Relaxed surfaces of KLiS (P4/nmm)

Miller indices refer to the conventional cell with roughly a = 4.3 Å, c = 6.9 Å. A slab's termination, or an adsorbate's site, needn't be the most stable one. Unless it was free, the lattice is the bulk crystal's, which may come from another functional.

A (001) slab (4 K, 4 Li and 4 S atoms), relaxed in r2SCAN+rVV10:
12
Lattice="4.2871 0 0 0 4.2871 0 0 0 27.1909" pbc="T T F"
K 1.072 1.072 7.784
S 3.215 3.215 8.82
Li 3.215 1.072 10.133
Li 1.072 3.215 10.133
S 1.072 1.072 11.439
K 3.215 3.215 12.496
K 1.072 1.072 14.694
S 3.215 3.215 15.752
Li 3.215 1.072 17.058
Li 1.072 3.215 17.058
S 1.072 1.072 18.371
K 3.215 3.215 19.407
